Relaxed surfaces of TaSc2C2Br (P63/mmc)

Miller indices refer to the conventional cell with roughly a = 3.4 Å, c = 18.1 Å. A slab's termination, or an adsorbate's site, needn't be the most stable one. Unless it was free, the lattice is the bulk crystal's, which may come from another functional.

A (0001) slab (4 Br, 8 C, 8 Sc and 4 Ta atoms), relaxed in r2SCAN:
24
Lattice="3.3334 0 0 0 5.7735 0 0 0 33.0082" pbc="T T F"
Br 0 0.071 7.557
Sc 1.667 4.836 9.546
Sc 0 1.889 9.602
C 1.667 0.952 10.717
C 0 3.845 10.689
Ta 1.667 2.909 11.971
Ta 0 5.742 11.979
C 0 1.922 13.232
C 1.667 4.801 13.244
Sc 1.667 0.954 14.342
Sc 0 3.842 14.353
Br 1.667 2.88 16.505
Br 0 5.767 16.503
Sc 1.667 0.955 18.655
Sc 0 3.841 18.666
C 0 1.914 19.764
C 1.667 4.809 19.776
Ta 0 0.022 21.038
Ta 1.667 2.855 21.03
C 1.667 0.959 22.319
C 0 3.839 22.291
Sc 1.667 4.775 23.407
Sc 0 1.949 23.462
Br 1.667 2.958 25.452

A (10-12) slab (8 Br, 16 C, 16 Sc and 8 Ta atoms), relaxed in r2SCAN with the first 18 atoms held:
48
Lattice="3.3334 0 0 0 19.0064 0 0 0 28.2576" pbc="T T F"
C 0 17.874 12.221
Sc 1.667 9.422 12.556
Ta 0 6.872 12.754
Ta 1.667 16.376 12.754
Sc 1.667 4.323 12.951
C 0 14.877 13.286
Sc 1.667 13.534 13.868
Br 1.667 1.682 14.129
C 1.667 7.786 14.055
Br 0 11.186 14.129
C 0 5.082 14.203
Sc 0 18.34 14.39
C 1.667 16.997 14.972
Sc 0 8.545 15.307
Ta 1.667 5.996 15.504
Ta 0 15.499 15.504
Sc 0 3.446 15.701
C 1.667 14 16.036
Sc 1.667 6.431 7.547
Br 1.667 3.6 8.179
C 0 6.965 8.791
Sc 0 0.93 8.924
C 1.667 18.681 9.467
Sc 0 5.122 10.128
Ta 1.667 7.611 10.257
Ta 0 17.256 10.254
C 1.667 15.797 10.557
Br 1.667 12.201 11.118
Sc 0 14.397 11.076
Br 0 2.543 11.214
C 0 8.612 11.346
C 1.667 5.914 11.454
Sc 1.667 0.281 11.687
Sc 0 12.587 16.571
C 0 6.954 16.803
C 1.667 4.256 16.912
Br 1.667 10.325 17.044
Br 0 0.667 17.139
Sc 1.667 17.477 17.182
C 0 16.078 17.701
Ta 0 5.257 18.001
Ta 1.667 14.619 18.004
Sc 1.667 7.746 18.129
C 0 13.193 18.79
Sc 1.667 11.938 19.333
C 1.667 5.903 19.467
Br 0 9.268 20.079
Sc 0 6.437 20.711

A (10-13) slab (8 Br, 16 C, 16 Sc and 8 Ta atoms), relaxed in r2SCAN with the first 21 atoms held:
48
Lattice="3.3334 0 0 1.6667 20.0726 0 0 0 28.2294" pbc="T T F"
C 1.667 14.779 11.832
Br 1.667 11.007 12.162
Sc 3.333 13.369 12.224
Sc 1.667 3.125 12.659
Ta 3.333 5.677 12.813
Sc 1.667 8.229 12.967
Sc 1.667 18.058 13.401
Br 1.667 0.348 13.464
C 3.333 16.648 13.793
C 3.333 3.705 14.003
Ta 1.667 15.091 14.115
C 1.667 6.404 14.227
C 3.333 13.533 14.437
Br 3.333 9.761 14.766
Sc 1.667 12.123 14.829
Sc 3.333 1.879 15.263
Ta 1.667 4.432 15.417
Sc 3.333 6.984 15.571
Sc 3.333 16.813 16.005
Br 1.667 19.175 16.068
C 1.667 15.402 16.397
Sc 1.667 5.945 7.594
Br 1.667 3.063 7.838
Sc 3.333 0.298 8.234
C 3.333 19.05 8.603
C 3.333 6.309 8.899
Ta 1.667 17.566 9.2
C 3.333 16.047 9.302
Sc 1.667 14.636 9.587
Sc 3.333 4.298 9.971
Ta 1.667 6.747 10.439
Br 3.333 1.604 10.699
Sc 3.333 19.369 10.884
C 1.667 17.897 11.239
C 1.667 4.903 11.394
Ta 3.333 16.317 11.591
C 3.333 7.584 11.654
Ta 3.333 13.911 16.495
C 1.667 2.512 16.559
C 3.333 5.199 16.852
C 1.667 12.382 17.069
Sc 3.333 11.03 17.379
Br 1.667 8.598 17.683
Ta 3.333 3.326 17.766
Sc 1.667 5.79 18.308
C 1.667 3.714 19.295
Br 3.333 6.662 20.423
Sc 3.333 4.028 20.614

A (20-23) slab (16 Br, 32 C, 32 Sc and 16 Ta atoms), relaxed in r2SCAN with the first 51 atoms held:
96
Lattice="3.3334 0 0 1.6667 37.2375 0 0 0 29.6061" pbc="T T F"
Sc 3.333 14.86 11.929
Ta 1.667 35.895 12.012
Sc 1.667 19.692 12.095
Sc 1.667 28.945 12.329
Br 1.667 12.537 12.363
C 3.333 9.142 12.541
Ta 3.333 26.418 12.714
C 3.333 34.44 12.654
C 3.333 18.395 12.775
C 1.667 6.456 12.888
Br 3.333 3.06 13.065
Sc 1.667 23.89 13.099
Sc 1.667 33.143 13.333
Ta 1.667 16.94 13.416
Sc 1.667 0.738 13.499
Sc 1.667 9.991 13.733
Br 3.333 30.82 13.767
C 1.667 27.425 13.945
Ta 3.333 7.463 14.118
C 3.333 15.485 14.058
C 1.667 36.678 14.179
C 3.333 24.739 14.292
Sc 1.667 4.935 14.503
Br 1.667 21.343 14.469
Sc 1.667 14.189 14.737
Ta 3.333 35.223 14.82
Sc 3.333 19.021 14.903
Sc 3.333 28.274 15.137
Br 3.333 11.866 15.171
C 1.667 8.471 15.348
Ta 1.667 25.746 15.522
C 1.667 33.768 15.461
C 1.667 17.724 15.582
C 3.333 5.784 15.695
Br 1.667 2.389 15.873
Sc 3.333 23.218 15.907
Sc 3.333 32.472 16.141
Ta 3.333 16.269 16.224
Sc 3.333 0.066 16.307
Sc 3.333 9.32 16.541
Br 1.667 30.149 16.575
C 3.333 26.754 16.752
Ta 1.667 6.792 16.926
C 1.667 14.814 16.865
C 3.333 36.007 16.986
C 1.667 24.067 17.099
Sc 3.333 4.264 17.311
Br 3.333 20.672 17.277
Sc 3.333 13.517 17.545
Ta 1.667 34.552 17.628
Sc 1.667 18.349 17.711
Br 3.333 4.526 7.135
Sc 1.667 25.587 7.557
Sc 1.667 2.051 7.967
Br 1.667 22.828 8.383
C 3.333 0.809 8.599
C 3.333 26.214 8.757
Sc 1.667 6.343 8.996
Sc 3.333 20.161 9.311
Ta 3.333 36.652 9.464
C 1.667 35.207 9.848
C 1.667 18.945 9.934
C 3.333 7.172 10.124
Br 1.667 3.786 10.157
Sc 3.333 24.469 10.225
Ta 1.667 26.967 10.169
Sc 3.333 33.837 10.464
Br 1.667 31.65 10.683
Sc 3.333 1.511 10.769
Ta 3.333 17.599 10.846
C 3.333 28.047 11.181
C 1.667 16.17 11.274
C 1.667 0.141 11.404
Ta 1.667 8.013 11.52
Br 3.333 21.951 11.473
C 1.667 25.362 11.488
Sc 3.333 5.528 11.713
Sc 1.667 27.678 17.987
Ta 3.333 25.167 18.081
C 3.333 7.838 18.152
Br 1.667 11.255 18.17
C 3.333 17.039 18.365
C 3.333 33.208 18.38
C 1.667 5.125 18.465
Ta 1.667 15.61 18.793
Sc 1.667 31.888 18.886
Sc 1.667 8.726 19.414
Ta 3.333 6.229 19.473
C 1.667 25.959 19.483
C 3.333 14.264 19.706
Br 3.333 29.387 19.763
Sc 1.667 13.05 20.33
Sc 3.333 26.594 20.679
C 1.667 6.98 20.882
Br 3.333 10.365 21.258
Sc 3.333 7.609 22.083

A (10-11) slab (8 Br, 16 C, 16 Sc and 8 Ta atoms), relaxed in r2SCAN with the first 24 atoms held:
48
Lattice="3.3334 0 0 1.6667 18.3369 0 0 0 29.2893" pbc="T T F"
C 3.333 9.585 12.163
Ta 1.667 17.428 12.439
C 1.667 6.934 12.715
Br 3.333 3.562 13.152
C 3.333 16.026 13.19
Sc 1.667 10.523 13.287
Sc 1.667 1.279 13.762
Ta 3.333 8.032 13.864
Sc 1.667 14.785 13.966
Sc 1.667 5.541 14.442
C 3.333 0.038 14.539
Br 3.333 12.503 14.577
C 1.667 9.131 15.014
Ta 3.333 16.973 15.29
C 3.333 6.479 15.565
Br 1.667 3.107 16.002
C 1.667 15.572 16.041
Sc 3.333 10.069 16.138
Sc 3.333 0.825 16.613
Ta 1.667 7.578 16.715
Sc 3.333 14.331 16.817
Sc 3.333 5.087 17.292
Br 1.667 12.048 17.428
C 3.333 17.921 17.389
Br 3.333 4.558 7.127
Sc 1.667 2.166 8.153
Sc 1.667 6.521 8.844
C 3.333 0.971 8.872
Ta 3.333 17.986 9.843
C 3.333 7.437 9.902
Br 1.667 4.062 10.199
C 1.667 16.577 10.34
Sc 3.333 1.842 10.983
Sc 3.333 15.256 11.059
Ta 1.667 8.381 11.23
Br 1.667 13.096 11.431
Sc 3.333 5.919 11.614
C 1.667 0.52 11.722
C 3.333 8.714 17.851
Ta 1.667 16.508 17.91
C 1.667 6.038 18.38
C 3.333 15.221 18.906
Sc 1.667 9.709 19.024
Ta 3.333 7.221 19.297
Sc 1.667 14.026 19.578
C 1.667 8.094 20.636
Br 3.333 11.538 20.668
Sc 3.333 8.823 21.78

A (10-10) slab (8 Br, 16 C, 16 Sc and 8 Ta atoms), relaxed in r2SCAN with the first 24 atoms held:
48
Lattice="3.3334 0 0 0 18.1082 0 0 0 29.3339" pbc="T T F"
C 1.667 1.266 12.261
C 1.667 7.788 12.261
Sc 1.667 11.423 12.261
Sc 1.667 15.739 12.261
Ta 0 0 13.224
Br 0 4.527 13.224
Ta 0 9.054 13.224
Br 0 13.581 13.224
Sc 1.667 2.369 14.186
Sc 1.667 6.685 14.186
C 1.667 10.32 14.186
C 1.667 16.842 14.186
C 0 1.266 15.148
C 0 7.788 15.148
Sc 0 11.423 15.148
Sc 0 15.739 15.148
Ta 1.667 0 16.11
Br 1.667 4.527 16.11
Ta 1.667 9.054 16.11
Br 1.667 13.581 16.11
Sc 0 2.369 17.073
Sc 0 6.685 17.073
C 0 10.32 17.073
C 0 16.842 17.073
Br 0 4.527 7.122
Sc 1.667 2.304 8.51
Sc 1.667 6.75 8.51
C 0 1.222 9.403
C 0 7.832 9.403
Br 1.667 4.527 10.227
Ta 1.667 0.087 10.563
Ta 1.667 8.967 10.563
Sc 0 2.451 11.336
Sc 0 6.604 11.336
C 0 10.299 11.313
C 0 16.863 11.313
C 1.667 1.245 18.021
C 1.667 7.809 18.021
Sc 1.667 11.505 17.998
Sc 1.667 15.658 17.998
Ta 0 9.141 18.771
Ta 0 18.021 18.771
Br 0 13.581 19.106
C 1.667 10.276 19.93
C 1.667 16.886 19.93
Sc 0 11.358 20.824
Sc 0 15.804 20.824
Br 1.667 13.581 22.212

A (11-23) slab (14 Br, 28 C, 28 Sc and 14 Ta atoms), relaxed in r2SCAN with the first 31 atoms held:
84
Lattice="5.7735 0 0 2.8868 18.7859 0 0 0 26.6038" pbc="T T F"
Ta 2.887 16.124 11.294
Sc 4.811 4.226 11.466
C 6.736 17.345 11.631
Br 5.774 11.317 11.695
C 0.962 5.289 11.76
Sc 4.811 18.408 11.924
Ta 2.887 6.51 12.097
Sc 3.849 13.397 12.27
C 4.811 7.73 12.434
Br 5.774 1.702 12.499
C 7.698 14.46 12.563
Sc 6.736 8.793 12.728
Ta 5.774 15.681 12.9
Sc 1.925 3.782 13.073
C 3.849 16.901 13.237
Br 2.887 10.873 13.302
C 3.849 4.846 13.367
Sc 7.698 17.964 13.531
Ta 5.774 6.066 13.704
Sc 6.736 12.953 13.876
C 1.925 7.286 14.04
Br 2.887 1.259 14.105
C 4.811 14.017 14.17
Sc 3.849 8.35 14.334
Ta 2.887 15.237 14.507
Sc 4.811 3.339 14.68
C 6.736 16.457 14.844
Br 5.774 10.43 14.908
C 0.962 4.402 14.973
Sc 4.811 17.521 15.137
Ta 2.887 5.622 15.31
Sc 5.822 17.722 6.927
Br 2.904 3.797 7.068
Sc 6.633 14.91 7.431
Sc 5.733 8.079 7.733
Br 5.721 12.452 7.778
C 4.829 15.98 7.827
Sc 4.814 5.204 8.237
Ta 2.917 16.91 8.417
C 6.703 6.37 8.645
C 6.946 18.081 8.573
Br 5.754 2.77 9.028
Sc 3.954 14.218 9.038
Ta 2.849 7.334 9.23
C 7.753 15.299 9.346
C 4.604 8.484 9.381
Sc 1.87 4.611 9.726
Ta 5.782 16.587 9.795
Br 2.872 11.866 9.869
C 3.821 17.751 10.086
C 3.802 5.713 10.156
Sc 4.833 0.157 10.322
Ta 5.77 6.977 10.58
Sc 6.779 13.773 10.635
Br 2.865 2.205 10.769
C 1.954 8.142 10.892
C 4.844 14.878 10.956
Sc 3.834 9.331 11.141
Sc 3.823 12.426 15.471
C 4.844 6.872 15.645
C 7.73 13.607 15.721
Br 5.773 0.746 15.919
Sc 6.78 7.979 15.963
Ta 5.776 14.76 16.015
Sc 1.95 2.828 16.288
C 3.806 16.052 16.448
C 3.825 4.001 16.524
Br 2.867 9.892 16.731
Ta 5.78 5.166 16.815
Sc 7.607 17.122 16.764
C 4.61 13.268 17.233
C 1.982 6.459 17.254
Ta 2.87 14.446 17.39
Sc 3.953 7.544 17.559
Br 2.922 0.176 17.886
C 1.171 3.671 18.049
C 6.723 15.402 17.975
Ta 2.919 4.852 18.192
Sc 4.913 16.465 18.354
C 4.832 5.803 18.77
Br 5.71 9.331 18.826
Sc 5.722 13.665 18.884
Sc 6.638 6.88 19.156
Sc 5.838 4.1 19.703

A (11-22) slab (14 Br, 28 C, 28 Sc and 14 Ta atoms), relaxed in r2SCAN with the first 32 atoms held:
84
Lattice="5.7735 0 0 0 18.4125 0 0 0 25.9833" pbc="T T F"
Sc 1.925 5.971 11.119
Sc 0.962 15.177 11.119
C 3.849 7.056 11.319
C 4.811 16.262 11.319
Ta 0 8.301 11.548
Ta 2.887 17.507 11.548
C 0.962 0.34 11.777
C 1.925 9.546 11.777
Sc 4.811 1.425 11.977
Sc 3.849 10.631 11.977
Br 2.887 3.547 12.367
Br 0 12.753 12.367
Sc 4.811 5.669 12.758
Sc 3.849 14.876 12.758
C 0.962 6.754 12.958
C 1.925 15.96 12.958
Ta 2.887 7.999 13.187
Ta 0 17.206 13.187
C 3.849 0.038 13.416
C 4.811 9.244 13.416
Sc 1.925 1.123 13.616
Sc 0.962 10.329 13.616
Br 0 3.245 14.007
Br 2.887 12.452 14.007
Sc 1.925 5.368 14.397
Sc 0.962 14.574 14.397
C 3.849 6.453 14.597
C 4.811 15.659 14.597
Ta 0 7.698 14.826
Ta 2.887 16.904 14.826
C 1.925 8.943 15.055
C 0.962 18.149 15.055
Br 0.017 5.178 6.774
Br 2.87 14.384 6.774
Sc 0.034 0.299 7.068
Sc 2.853 9.505 7.068
Sc 1.927 6.674 7.815
Sc 0.96 15.88 7.815
C 3.819 7.874 8.119
C 4.841 17.08 8.119
Ta 5.734 8.877 8.624
Ta 2.926 18.083 8.624
C 1.17 0.826 8.672
C 1.717 10.033 8.672
Br 2.866 4.316 8.812
Br 0.02 13.523 8.812
Sc 4.756 6.209 9.351
Sc 3.905 15.415 9.351
C 0.917 7.342 9.685
C 1.97 16.548 9.685
Ta 2.883 8.637 9.998
Ta 0.004 17.844 9.998
C 3.816 0.624 10.209
C 4.844 9.83 10.209
Sc 1.932 1.833 10.343
Sc 0.955 11.039 10.343
Br 5.748 3.903 10.601
Br 2.912 13.109 10.601
Sc 4.785 0.86 15.282
Sc 3.876 10.066 15.282
Br 2.875 2.906 15.858
Br 0.012 12.112 15.858
Sc 4.837 4.997 16.042
Sc 3.823 14.203 16.042
C 0.935 6.18 16.179
C 1.952 15.386 16.179
Ta 2.886 7.363 16.372
Ta 0.001 16.569 16.372
C 4.862 8.69 16.689
C 3.798 17.896 16.689
Sc 1.828 0.576 16.906
Sc 1.059 9.782 16.906
C 4.053 5.98 17.729
C 4.608 15.186 17.729
Br 0.025 2.515 17.846
Ta 0.024 7.173 17.771
Br 2.862 11.721 17.846
Ta 2.862 16.379 17.771
C 1.943 8.187 18.261
C 0.944 17.393 18.261
Sc 4.902 0.075 18.543
Sc 3.758 9.281 18.543
Sc 2.954 6.568 19.339
Sc 5.707 15.775 19.339

A (11-22) slab (14 Br, 28 C, 28 Sc and 14 Ta atoms), relaxed in r2SCAN with the first 34 atoms held:
84
Lattice="5.7735 0 0 0 18.4125 0 0 0 26.374" pbc="T T F"
Sc 4.811 5.669 11.119
Sc 3.849 14.876 11.119
C 0.962 6.754 11.319
C 1.925 15.96 11.319
Ta 2.887 7.999 11.548
Ta 0 17.206 11.548
C 3.849 0.038 11.777
C 4.811 9.244 11.777
Sc 1.925 1.123 11.977
Sc 0.962 10.329 11.977
Br 0 3.245 12.367
Br 2.887 12.452 12.367
Sc 1.925 5.368 12.758
Sc 0.962 14.574 12.758
C 3.849 6.453 12.958
C 4.811 15.659 12.958
Ta 0 7.698 13.187
Ta 2.887 16.904 13.187
C 1.925 8.943 13.416
C 0.962 18.149 13.416
Sc 4.811 0.821 13.616
Sc 3.849 10.028 13.616
Br 2.887 2.944 14.007
Br 0 12.15 14.007
Sc 4.811 5.066 14.397
Sc 3.849 14.272 14.397
C 0.962 6.151 14.597
C 1.925 15.357 14.597
Ta 2.887 7.396 14.826
Ta 0 16.602 14.826
C 4.811 8.641 15.055
C 3.849 17.847 15.055
Sc 1.925 0.52 15.255
Sc 0.962 9.726 15.255
Br 5.758 14.046 6.782
Sc 2.943 18.339 7.047
Sc 5.723 9.2 7.053
Sc 4.912 6.45 7.82
Sc 3.851 15.551 7.823
C 0.95 7.543 8.106
C 1.955 16.75 8.127
Br 0.031 4.005 8.513
Ta 2.87 8.54 8.609
Ta 0.038 17.771 8.616
C 4.049 0.522 8.661
C 4.61 9.724 8.665
Br 2.904 13.203 8.824
Sc 1.016 15.101 9.355
Sc 1.833 5.93 9.462
C 3.807 7.02 9.685
C 4.859 16.24 9.684
Ta 0.001 8.347 10.005
Ta 2.888 17.539 9.99
C 0.933 0.318 10.202
C 1.958 9.524 10.199
Sc 4.822 1.509 10.343
Sc 3.83 10.726 10.337
Br 2.881 3.604 10.519
Br 0.021 12.803 10.606
Br 5.753 2.592 15.768
Br 2.893 11.791 15.855
Sc 1.944 4.669 16.037
Sc 0.951 13.886 16.031
C 3.815 5.872 16.175
C 4.841 15.077 16.172
Ta 5.772 7.048 16.369
Ta 2.886 16.268 16.384
C 1.966 8.375 16.689
C 0.915 17.568 16.69
Sc 3.94 9.465 16.912
Sc 4.757 0.294 17.019
Br 2.869 2.192 17.55
C 1.163 5.671 17.709
C 1.724 14.873 17.713
Ta 2.904 6.855 17.765
Ta 5.736 16.037 17.758
Br 5.743 11.39 17.861
C 3.818 17.057 18.247
C 4.823 7.852 18.268
Sc 0.861 8.945 18.554
Sc 1.923 18.256 18.551
Sc 0.05 6.195 19.321
Sc 2.831 15.468 19.327
Br 0.015 1.349 19.592
